Relaxed structures from a DFT study of interstitial H near the interface of amorphous Al2O3 on amorphous In3GaZn2O8

They can include metastable forms and reference structures, such as a clean host or a free molecule. Learned potentials proposed many of the starting structures, and made any amorphous part.

A periodic cell (Al52Ga10HIn30O158Zn20, net moment 1 μB), relaxed in HSE06:
271
Lattice="11 0 0 0 11 0 0 0 26.1985" pbc="T T T"
O 0.338 10.064 0.211
O 7.541 9.468 0.25
In 8.246 3.525 0.406
O 5.533 7.184 0.615
In 2.586 3.749 0.664
Zn 6.935 0.229 0.808
Zn 3.61 0.337 0.781
O 9.25 5.169 1.03
O 6.001 3.197 1.143
Ga 5.745 5.303 1.051
In 3.466 7.465 1.099
O 1.315 7.712 1.141
In 9.385 9.092 1.086
O 3.874 5.221 1.419
In 0.108 6.009 1.426
Zn 0.062 2.411 1.621
O 9.19 2.257 1.714
O 3.276 9.669 1.752
O 3.308 2.034 1.924
Zn 1.338 9.714 1.955
O 1.058 3.969 2.278
O 5.864 0.13 2.433
O 9.469 7.487 2.406
O 0.873 0.79 2.577
O 8.864 10.499 2.581
Zn 8.475 5.725 2.731
In 5.368 2.128 2.777
O 6.536 5.67 2.755
O 3.914 7.261 3.153
Zn 4.131 5.171 3.425
Ga 10.334 0.082 3.506
Ga 2.356 1.534 3.481
Zn 8.883 2.704 3.548
O 0.577 6.494 3.612
O 0.256 9.435 3.637
In 4.261 9.434 3.588
O 7.169 1.957 3.957
O 9.447 4.489 4.028
Ga 10.209 7.727 4.115
O 4.744 3.505 4.18
O 6.14 8.926 4.194
In 7.26 10.696 4.159
O 3.525 0.336 4.294
In 0.657 4.427 4.316
Zn 2.321 7.092 4.303
O 10.044 1.471 4.619
In 6.437 6.901 4.589
O 2.675 5.259 4.84
O 1.778 2.574 4.888
O 8.545 7.136 4.998
O 2.942 8.692 5.234
Zn 1.185 9.481 5.391
In 6.312 2.884 5.619
O 8.82 10.166 5.595
O 6.862 4.996 5.686
O 10.838 8.092 5.893
Zn 4.328 0.509 6.049
O 6.346 0.487 5.993
In 8.966 4.971 6.061
In 3.115 3.881 6.234
O 0.116 4.854 6.288
O 5.167 6.937 6.268
In 9.156 1.04 6.487
Zn 1.161 1.586 6.523
O 4.52 2.393 6.612
O 8.112 2.941 6.751
In 8.882 8.4 6.835
O 1.152 10.653 6.874
Zn 0.373 6.571 7.07
In 3.89 8.252 7.123
Zn 5.855 5.468 7.314
O 10.596 2.04 7.486
O 9.346 6.407 7.639
O 4.314 10.285 7.603
O 2.128 2.808 7.755
O 1.785 7.758 7.861
O 7.175 8.734 7.965
In 6.442 10.75 7.999
O 4.166 4.707 8.084
Ga 0.93 9.461 8.224
O 8.363 0.547 8.397
In 4.005 2.524 8.705
In 7.775 2.764 8.849
O 10.181 9.13 8.788
O 5.955 1.702 8.928
O 6.818 4.812 8.92
In 0.365 2.987 9.112
Zn 8.634 5.58 9.248
O 4.371 8.019 9.216
O 9.431 3.824 9.709
Zn 2.259 7.506 9.813
O 1.832 9.634 9.832
In 6.548 8.134 9.859
In 3.966 10.088 9.856
O 3.288 1.048 9.991
In 4.805 5.203 10.05
In 9.264 0.077 10.187
O 6.076 10.16 10.172
O 10.885 1.284 10.329
Ga 10.133 8.047 10.339
O 1.804 3.746 10.385
O 8.485 7.188 10.399
O 0.506 6.9 10.615
Zn 1.535 0.423 10.669
O 4.604 3.254 10.711
Zn 5.95 1.644 10.931
O 7.963 1.666 10.885
O 3.189 6.314 11.046
O 5.98 6.517 11.135
O 9.823 9.51 11.514
Ga 2.973 2.791 11.567
In 1.403 5.315 11.826
In 9.194 2.966 11.879
O 3.706 9.534 12.013
Zn 7.83 6.408 12.146
O 2.092 1.33 12.314
In 4.449 7.482 12.294
O 10.833 3.983 12.409
O 7.918 4.538 12.595
O 5.334 1.217 12.695
O 6.184 8.543 12.743
O 2.893 4.121 12.837
Zn 5.503 10.332 12.805
O 10.017 1.414 13.313
Ga 9.901 8.972 13.302
O 8.659 7.601 13.485
Ga 0.835 1.453 13.608
O 0.617 8.404 13.707
In 2.454 9.471 13.664
O 0.876 5.676 13.961
O 3.375 7.536 14.013
Al 10.947 4.223 14.131
Ga 5.892 2.028 14.219
O 5.662 3.871 14.254
Al 7.501 4.206 14.277
Zn 3.83 4.461 14.385
O 7.698 2.409 14.459
In 7.108 8.517 14.602
O 1.344 10.973 14.584
O 0.935 2.902 14.736
O 6.356 10.472 14.693
O 9.422 9.936 14.831
Al 0.758 7.095 14.897
O 9.427 4.499 14.986
In 9.136 1.082 15.216
O 7.257 5.694 15.346
O 3.047 9.386 15.735
O 10.181 7.253 15.757
O 5.243 1.573 15.947
O 4.034 5.774 15.912
Al 8.955 5.958 15.909
Al 3.618 7.635 15.859
O 5.608 7.682 15.957
O 1.891 6.874 16.2
Al 6.149 0.07 16.313
O 3.004 3.535 16.291
Al 9.767 8.947 16.303
Al 1.812 10.536 16.287
Al 5.754 5.859 16.397
Al 1.212 2.657 16.496
O 8.074 8.47 16.619
O 10.376 2.085 16.679
Al 2.364 5.201 16.707
O 7.829 0.418 16.805
O 2.03 1.159 16.902
Al 4.536 2.877 16.967
O 0.277 9.721 16.954
O 0.641 4.325 17.05
O 5.73 4.191 17.23
Al 9.774 3.59 17.411
O 5.492 9.85 17.404
O 8.886 5.17 17.497
Al 6.532 8.279 17.495
O 8.037 2.907 17.844
H 10.381 7.193 17.85
O 3.825 7.765 17.866
O 6.617 6.416 17.968
Al 7.264 4.483 18.11
O 2.578 10.281 18.226
Al 4.071 9.418 18.342
Al 7.91 1.253 18.357
O 4.194 2.053 18.467
O 2.528 5.33 18.458
Al 2.528 1.158 18.729
Al 0.82 9.65 18.698
O 1.422 2.602 18.837
Al 2.692 6.985 18.968
Al 1.099 4.392 19.101
O 6.458 0.636 19.169
O 10.191 3.525 19.198
O 1.325 8.036 19.2
O 6.8 8.56 19.252
O 10.155 9.151 19.335
O 9.321 0.929 19.383
O 0.038 5.773 19.498
O 0.781 0.244 19.581
Al 10.882 1.887 19.563
Al 7.196 6.831 19.698
O 7.49 4.779 19.869
Al 10.643 7.477 19.921
Al 5.064 1.58 19.978
Al 9.419 5.067 19.98
O 8.907 6.834 20.047
O 4.507 9.397 20.138
Al 6.355 10.027 20.286
Al 9.463 10.412 20.293
O 3.338 0.919 20.412
O 3.423 6.805 20.558
O 1.832 4.343 20.92
O 5.916 6.425 20.882
O 5.898 2.873 20.979
O 7.945 10.251 21.069
O 0.427 1.939 21.3
Al 6.118 4.673 21.333
Al 4.807 7.805 21.297
O 5.55 0.406 21.388
Al 0.934 0.226 21.489
Al 3.773 10.519 21.483
O 0.12 7.464 21.641
O 2.055 9.861 21.565
O 9.818 4.658 21.651
Al 2.927 5.532 21.661
O 10.382 10.465 21.77
O 6.14 8.83 21.961
Al 1.358 3.133 22.107
O 4.343 4.606 22.229
Al 6.492 1.712 22.312
Al 1.67 8.187 22.397
Al 0.085 5.788 22.532
O 3.598 8.297 22.584
O 8.148 2.322 22.706
Al 7.524 9.611 22.653
O 7.158 4.88 22.843
O 1.86 6.338 22.81
O 2.741 2.442 23.027
Al 8.8 4.131 22.999
O 0.62 4.081 23.349
O 3.96 10.943 23.294
Al 10.41 10.014 23.449
O 1.001 0.446 23.452
Al 4.127 3.421 23.528
O 8.938 8.923 23.471
O 7.001 0.108 23.563
O 5.565 2.403 23.697
O 9.776 5.91 23.767
Al 2.634 0.883 23.892
O 0.71 8.829 23.868
O 4.968 6.459 24.095
Al 6.512 5.781 24.245
Al 4.102 7.925 24.214
Al 8.535 1.533 24.268
Al 5.389 10.82 24.342
Al 9.203 7.402 24.416
O 9.809 0.335 24.578
O 9.331 3.373 24.614
O 7.511 7.136 24.84
O 5.346 9.117 24.812
Al 0.066 3.837 24.979
O 3.997 3.393 25.311
Al 0.52 0.599 25.361
O 2.78 8.058 25.352
O 2.338 0.616 25.565
Al 5.671 2.583 25.598
O 6.58 4.641 25.596
Al 0.98 8.415 25.627
O 7.445 1.799 25.652
O 5.175 0.766 25.832
O 10.219 7.791 25.793
Al 6.502 8.226 25.82
O 0.44 2.317 25.861
O 1.015 4.927 25.989

A periodic cell (Al52Ga10HIn30O158Zn20, charge -1), relaxed in HSE06:
271
Lattice="11 0 0 0 11 0 0 0 26.1985" pbc="T T T"
O 7.55 9.459 0.249
O 0.344 10.058 0.208
In 8.266 3.517 0.388
O 5.556 7.18 0.628
In 2.593 3.751 0.654
Zn 6.935 0.217 0.809
Zn 3.607 0.339 0.77
O 9.255 5.161 1.036
O 6.001 3.187 1.142
Ga 5.757 5.294 1.05
In 3.484 7.462 1.093
O 1.331 7.707 1.137
In 9.395 9.09 1.083
O 3.884 5.218 1.416
In 0.111 6.011 1.405
Zn 0.07 2.411 1.611
O 9.198 2.257 1.717
O 3.28 9.674 1.747
O 3.31 2.033 1.919
Zn 1.343 9.711 1.953
O 1.064 3.971 2.266
O 5.874 0.121 2.44
O 9.47 7.484 2.399
O 0.877 0.794 2.583
O 8.869 10.494 2.586
Zn 8.483 5.715 2.736
In 5.371 2.121 2.779
O 6.543 5.661 2.759
O 3.927 7.264 3.146
Zn 4.144 5.17 3.425
Ga 10.338 0.085 3.511
Ga 2.365 1.538 3.482
Zn 8.886 2.695 3.551
O 0.583 6.493 3.595
O 0.258 9.435 3.628
In 4.275 9.442 3.578
O 7.168 1.955 3.964
O 9.451 4.48 4.035
Ga 10.21 7.72 4.108
O 4.749 3.502 4.177
O 6.145 8.935 4.212
In 7.272 10.7 4.178
O 3.554 0.353 4.288
In 0.661 4.432 4.306
Zn 2.327 7.093 4.288
O 10.027 1.459 4.635
In 6.449 6.901 4.587
O 2.681 5.26 4.83
O 1.776 2.578 4.882
O 8.55 7.138 4.991
O 2.941 8.703 5.21
Zn 1.182 9.48 5.388
In 6.31 2.888 5.628
O 8.822 10.172 5.62
O 6.872 4.995 5.684
O 10.844 8.085 5.875
O 6.376 0.509 6.026
Zn 4.348 0.507 6.053
In 8.973 4.949 6.076
In 3.1 3.889 6.243
O 5.152 6.916 6.239
O 0.13 4.865 6.278
In 9.133 1.042 6.524
Zn 1.147 1.598 6.522
O 4.513 2.394 6.612
O 8.091 2.948 6.788
In 8.894 8.398 6.845
O 1.137 10.666 6.86
Zn 0.371 6.576 7.074
In 3.893 8.247 7.096
Zn 5.857 5.47 7.312
O 10.574 2.111 7.44
O 9.339 6.391 7.636
O 4.338 10.268 7.583
O 2.114 2.81 7.759
O 1.794 7.77 7.826
O 7.166 8.733 7.941
In 6.455 10.758 8.034
O 4.153 4.71 8.062
Ga 0.915 9.469 8.209
O 8.364 0.581 8.471
In 3.987 2.51 8.702
O 10.169 9.086 8.709
In 7.759 2.807 8.9
O 6.8 4.841 8.928
O 5.949 1.724 8.97
In 0.313 3 9.109
O 4.388 7.987 9.173
Zn 8.629 5.596 9.267
O 9.415 3.856 9.766
Zn 2.2 7.521 9.79
In 6.523 8.1 9.823
O 1.817 9.61 9.818
In 3.969 10.044 9.843
O 3.297 0.985 9.915
In 4.713 5.245 10.031
O 6.084 10.126 10.176
In 9.201 0.185 10.32
O 10.909 1.252 10.255
Ga 10.075 8.096 10.302
O 1.716 3.841 10.351
O 8.442 7.21 10.403
O 0.421 6.91 10.518
Zn 1.564 0.432 10.637
O 4.5 3.284 10.706
Zn 5.878 1.714 10.959
O 7.925 1.777 10.969
O 3.121 6.358 11.02
O 5.935 6.504 11.135
O 9.788 9.542 11.499
Ga 2.852 2.927 11.581
In 1.246 5.387 11.796
O 3.712 9.52 11.991
In 9.154 3.02 12.073
Zn 7.792 6.513 12.192
O 2.065 1.401 12.263
In 4.416 7.45 12.314
O 10.932 3.79 12.568
O 5.328 1.185 12.697
O 7.919 4.646 12.707
O 2.79 4.261 12.812
O 6.163 8.498 12.786
Zn 5.511 10.299 12.768
O 9.968 1.309 13.294
Ga 9.897 9.047 13.315
O 8.653 7.685 13.498
Ga 0.796 1.482 13.57
O 0.408 5.96 13.671
In 2.48 9.495 13.667
O 0.604 8.54 13.769
O 3.336 7.543 14.014
Ga 5.853 1.972 14.243
O 5.497 3.823 14.232
Al 7.246 4.221 14.263
Al 0.171 4.305 14.275
O 7.668 2.472 14.425
O 1.396 0.021 14.549
Zn 3.606 4.412 14.49
In 7.121 8.571 14.638
O 6.336 10.515 14.687
O 0.963 2.805 14.802
Al 0.699 7.15 14.886
O 9.391 9.977 14.855
H 1.824 4.929 15.024
In 9.149 1.135 15.247
O 9.709 4.428 15.332
O 7.298 5.609 15.411
O 3.093 9.423 15.735
O 10.16 7.283 15.854
Al 3.59 7.64 15.869
O 5.263 1.574 15.985
O 4.037 5.809 15.958
Al 9.012 5.919 15.996
O 5.642 7.685 15.955
O 1.855 6.983 16.193
Al 1.813 10.538 16.245
Al 6.155 0.068 16.332
Al 9.755 8.984 16.317
O 3.04 3.472 16.395
Al 5.739 5.871 16.444
Al 1.268 2.614 16.561
Al 2.303 5.21 16.605
O 10.405 2.015 16.74
O 8.062 8.543 16.656
O 7.828 0.436 16.797
O 2.074 1.108 16.933
O 0.292 9.735 16.935
Al 4.56 2.87 17.022
O 0.651 4.264 17.145
Al 9.823 3.635 17.281
O 5.738 4.195 17.26
O 5.503 9.855 17.426
Al 6.534 8.284 17.512
O 8.898 5.215 17.628
O 8.051 2.914 17.783
O 3.842 7.772 17.866
O 6.611 6.433 17.985
Al 7.282 4.467 18.119
Al 7.93 1.274 18.345
O 2.591 10.256 18.285
O 2.517 5.338 18.394
Al 4.082 9.412 18.356
O 4.224 2.012 18.503
Al 2.552 1.126 18.745
Al 0.833 9.63 18.672
O 1.447 2.562 18.848
Al 2.687 6.969 18.93
Al 1.1 4.381 19.037
O 6.49 0.64 19.188
O 10.189 3.505 19.163
O 1.315 8.016 19.181
O 6.806 8.558 19.272
O 10.142 9.108 19.273
O 9.317 0.912 19.381
Al 10.876 1.88 19.523
O 0.052 5.77 19.477
O 0.754 0.208 19.578
Al 7.206 6.825 19.703
O 7.468 4.759 19.882
Al 9.435 5.047 19.905
Al 10.652 7.455 19.911
Al 5.08 1.561 20
O 8.916 6.821 20.036
O 4.529 9.393 20.154
Al 6.379 10.029 20.288
Al 9.484 10.38 20.259
O 3.338 0.904 20.449
O 3.43 6.801 20.531
O 1.849 4.328 20.893
O 5.929 6.425 20.896
O 5.898 2.863 20.997
O 7.972 10.227 21.069
O 0.428 1.917 21.282
Al 6.135 4.668 21.322
Al 4.817 7.802 21.282
O 5.57 0.394 21.404
Al 0.94 0.207 21.451
Al 3.78 10.496 21.493
O 9.812 4.658 21.615
Al 2.935 5.521 21.627
O 0.12 7.462 21.633
O 2.064 9.842 21.573
O 10.399 10.425 21.748
O 6.148 8.823 21.986
Al 1.367 3.118 22.07
O 4.349 4.606 22.228
Al 6.5 1.711 22.312
Al 1.676 8.167 22.384
Al 0.084 5.772 22.491
O 3.609 8.275 22.58
O 8.157 2.307 22.701
Al 7.545 9.598 22.651
O 7.168 4.864 22.844
O 1.863 6.32 22.781
O 2.743 2.431 23.022
Al 8.815 4.115 22.971
O 0.618 4.058 23.318
O 3.966 10.927 23.302
Al 10.435 10.007 23.433
O 0.996 0.422 23.451
Al 4.129 3.412 23.517
O 8.957 8.915 23.477
O 7.025 0.099 23.575
O 5.57 2.391 23.701
O 9.8 5.9 23.755
Al 2.631 0.869 23.878
O 0.721 8.809 23.867
O 4.985 6.449 24.128
Al 6.53 5.768 24.243
Al 4.118 7.915 24.208
Al 8.525 1.502 24.257
Al 5.402 10.81 24.34
Al 9.227 7.39 24.407
O 9.812 0.322 24.573
O 9.334 3.37 24.602
O 7.533 7.122 24.839
O 5.357 9.109 24.818
Al 0.072 3.83 24.951
Al 0.52 0.594 25.35
O 4.004 3.389 25.305
O 2.796 8.051 25.349
O 2.339 0.617 25.556
Al 5.676 2.576 25.597
O 6.595 4.631 25.6
Al 0.993 8.406 25.622
O 7.453 1.79 25.653
O 5.185 0.756 25.834
O 10.234 7.773 25.798
Al 6.518 8.211 25.814
O 0.437 2.312 25.851
O 1.019 4.919 25.97

A periodic cell (Al52Ga10HIn30O158Zn20, charge -1), relaxed in HSE06:
271
Lattice="11 0 0 0 11 0 0 0 26.1985" pbc="T T T"
O 7.533 9.476 0.247
O 0.345 10.077 0.197
In 8.253 3.545 0.392
O 5.537 7.202 0.625
In 2.583 3.757 0.656
Zn 6.929 0.241 0.793
Zn 3.615 0.347 0.785
O 9.249 5.182 1.039
Ga 5.747 5.319 1.048
O 6.004 3.215 1.139
In 3.464 7.475 1.081
O 1.311 7.726 1.125
In 9.381 9.097 1.072
O 3.875 5.229 1.416
In 0.107 6.025 1.416
Zn 0.06 2.42 1.613
O 9.188 2.27 1.708
O 3.279 9.677 1.75
O 3.317 2.041 1.934
Zn 1.339 9.714 1.942
O 1.062 3.973 2.27
O 5.873 0.139 2.43
O 9.476 7.498 2.402
O 0.875 0.798 2.572
O 8.874 10.496 2.583
Zn 8.481 5.73 2.743
In 5.382 2.139 2.772
O 6.538 5.678 2.759
O 3.9 7.267 3.142
Zn 4.138 5.173 3.422
Ga 10.346 0.079 3.504
Ga 2.363 1.53 3.483
Zn 8.887 2.696 3.546
O 0.58 6.493 3.605
O 0.272 9.437 3.642
In 4.258 9.423 3.59
O 7.174 1.953 3.963
O 9.454 4.481 4.03
Ga 10.214 7.731 4.115
O 4.758 3.509 4.181
O 6.141 8.922 4.191
In 7.267 10.691 4.161
O 3.516 0.32 4.303
In 0.666 4.424 4.308
Zn 2.321 7.087 4.304
O 10.04 1.46 4.623
In 6.451 6.898 4.599
O 2.683 5.253 4.838
O 1.782 2.567 4.891
O 8.555 7.134 4.993
O 2.946 8.679 5.245
Zn 1.194 9.478 5.403
In 6.315 2.875 5.628
O 8.822 10.152 5.607
O 6.879 4.986 5.691
O 10.849 8.082 5.895
O 6.352 0.473 5.998
Zn 4.336 0.49 6.053
In 8.981 4.937 6.072
In 3.111 3.88 6.248
O 0.136 4.845 6.279
O 5.168 6.917 6.263
In 9.166 1.022 6.502
Zn 1.169 1.579 6.534
O 4.518 2.38 6.607
O 8.111 2.921 6.763
In 8.897 8.382 6.851
O 1.139 10.642 6.892
Zn 0.38 6.557 7.076
In 3.896 8.229 7.135
Zn 5.869 5.457 7.321
O 10.598 2.067 7.468
O 9.354 6.377 7.633
O 4.325 10.263 7.605
O 2.135 2.794 7.767
O 1.793 7.734 7.868
O 7.18 8.705 7.962
In 6.459 10.726 8.005
O 4.173 4.694 8.078
Ga 0.926 9.436 8.238
O 8.383 0.523 8.418
In 4.016 2.498 8.704
O 10.187 9.079 8.798
O 5.969 1.681 8.927
In 7.789 2.745 8.869
O 6.824 4.799 8.925
In 0.357 2.957 9.136
O 4.394 7.987 9.217
Zn 8.653 5.556 9.257
O 9.433 3.8 9.728
Zn 2.238 7.478 9.834
O 1.845 9.597 9.834
In 6.564 8.106 9.871
In 3.98 10.055 9.864
O 3.302 1.018 9.991
In 4.799 5.193 10.054
In 9.258 0.048 10.232
O 6.096 10.136 10.162
O 10.903 1.226 10.296
O 1.793 3.714 10.407
O 8.486 7.159 10.396
Ga 10.134 8.027 10.386
O 0.494 6.851 10.622
Zn 1.549 0.382 10.681
O 4.606 3.234 10.693
Zn 5.949 1.619 10.935
O 7.965 1.647 10.905
O 3.187 6.29 11.049
O 5.984 6.492 11.151
O 9.835 9.493 11.545
Ga 2.985 2.757 11.571
In 1.401 5.269 11.858
In 9.172 2.91 11.973
O 3.706 9.517 12
Zn 7.833 6.363 12.159
O 2.092 1.304 12.313
In 4.45 7.458 12.309
O 10.812 3.943 12.471
O 5.33 1.2 12.695
O 7.933 4.507 12.66
O 2.931 4.088 12.83
O 6.16 8.541 12.77
Zn 5.487 10.318 12.824
O 10.021 1.325 13.318
O 8.634 7.613 13.407
Ga 9.919 8.947 13.378
Ga 0.838 1.425 13.617
O 0.653 8.357 13.633
In 2.457 9.458 13.663
O 0.929 5.609 13.971
O 3.355 7.524 14.002
Ga 5.935 1.954 14.241
Al 10.947 4.194 14.201
O 5.681 3.798 14.281
Al 7.505 4.151 14.339
Zn 3.841 4.379 14.408
O 7.745 2.344 14.465
In 7.154 8.538 14.604
O 1.348 10.946 14.58
O 6.384 10.511 14.69
O 0.939 2.856 14.755
Al 0.779 7.065 14.85
O 9.447 9.833 14.944
O 9.438 4.429 15.115
In 9.176 0.96 15.26
O 7.257 5.646 15.373
O 10.177 7.175 15.581
O 3.075 9.391 15.728
Al 3.623 7.63 15.847
O 4.023 5.756 15.885
O 5.58 7.662 15.929
O 5.25 1.554 15.971
Al 8.943 5.977 15.963
O 1.895 6.888 16.178
Al 6.161 0.06 16.332
O 3.009 3.526 16.282
Al 1.824 10.526 16.291
Al 5.736 5.847 16.388
Al 1.22 2.641 16.532
O 8.024 8.343 16.55
Al 9.835 8.713 16.539
O 10.384 2.057 16.704
Al 2.356 5.205 16.675
O 7.831 0.388 16.843
O 2.067 1.151 16.892
Al 4.529 2.863 16.974
O 0.64 4.339 16.993
O 0.325 9.757 16.973
O 5.708 4.184 17.235
Al 9.754 3.608 17.331
O 5.497 9.833 17.396
Al 6.507 8.246 17.473
O 8.869 5.189 17.552
O 8.019 2.913 17.803
H 10.046 7.731 17.864
O 3.834 7.763 17.857
O 6.571 6.404 17.975
Al 7.243 4.483 18.111
Al 4.077 9.413 18.336
O 2.611 10.301 18.252
Al 7.908 1.272 18.361
O 2.521 5.341 18.427
O 4.188 2.059 18.483
Al 2.521 1.161 18.735
Al 0.83 9.692 18.713
O 1.43 2.64 18.772
Al 2.673 6.997 18.939
O 10.193 3.55 19.14
Al 1.079 4.424 19.057
O 6.45 0.652 19.175
O 1.335 8.065 19.167
O 6.788 8.568 19.235
O 9.309 0.993 19.413
Al 10.887 1.931 19.523
O 0.037 5.794 19.468
O 10.226 9.284 19.48
O 0.826 0.322 19.559
Al 7.182 6.842 19.685
Al 10.597 7.52 19.758
O 7.462 4.772 19.87
Al 9.419 5.094 19.915
Al 5.05 1.591 19.99
O 8.883 6.845 20.032
O 4.508 9.413 20.138
Al 6.347 10.039 20.271
O 3.328 0.947 20.441
Al 9.443 10.503 20.351
O 3.421 6.823 20.531
O 1.839 4.365 20.893
O 5.91 6.442 20.881
O 5.882 2.885 20.991
O 7.918 10.279 21.079
O 0.437 1.992 21.273
Al 6.123 4.689 21.314
Al 4.799 7.822 21.275
O 5.543 0.415 21.397
Al 0.934 0.281 21.469
Al 3.759 10.527 21.487
O 9.803 4.671 21.603
Al 2.918 5.559 21.636
O 0.098 7.489 21.554
O 2.027 9.893 21.557
O 10.353 10.604 21.82
O 6.131 8.834 21.971
Al 1.362 3.175 22.09
O 4.335 4.64 22.23
Al 6.486 1.727 22.311
Al 1.623 8.206 22.333
Al 0.052 5.838 22.442
O 3.583 8.325 22.556
O 8.143 2.341 22.704
Al 7.507 9.628 22.654
O 7.151 4.895 22.838
O 1.833 6.37 22.768
O 2.735 2.478 23.032
Al 8.807 4.165 22.973
O 0.605 4.114 23.324
O 3.947 10.961 23.302
O 1.004 0.481 23.475
Al 4.126 3.45 23.52
O 8.933 8.96 23.469
Al 10.406 10.057 23.458
O 6.995 0.125 23.572
O 5.558 2.42 23.699
O 9.759 5.942 23.712
O 0.69 8.843 23.843
Al 2.635 0.921 23.898
O 4.962 6.489 24.112
Al 6.506 5.802 24.232
Al 4.086 7.954 24.186
Al 8.536 1.559 24.262
Al 5.38 10.84 24.339
Al 9.201 7.428 24.385
O 9.806 0.366 24.605
O 9.331 3.407 24.604
O 7.509 7.157 24.826
O 5.332 9.137 24.813
Al 0.072 3.865 24.954
O 3.998 3.416 25.309
O 2.773 8.079 25.338
Al 0.527 0.628 25.358
O 2.347 0.657 25.578
O 7.445 1.824 25.646
Al 5.671 2.603 25.592
O 6.579 4.666 25.592
Al 0.974 8.429 25.601
O 5.179 0.783 25.835
O 10.213 7.8 25.776
Al 6.492 8.237 25.807
O 0.445 2.349 25.856
O 1.015 4.949 25.981
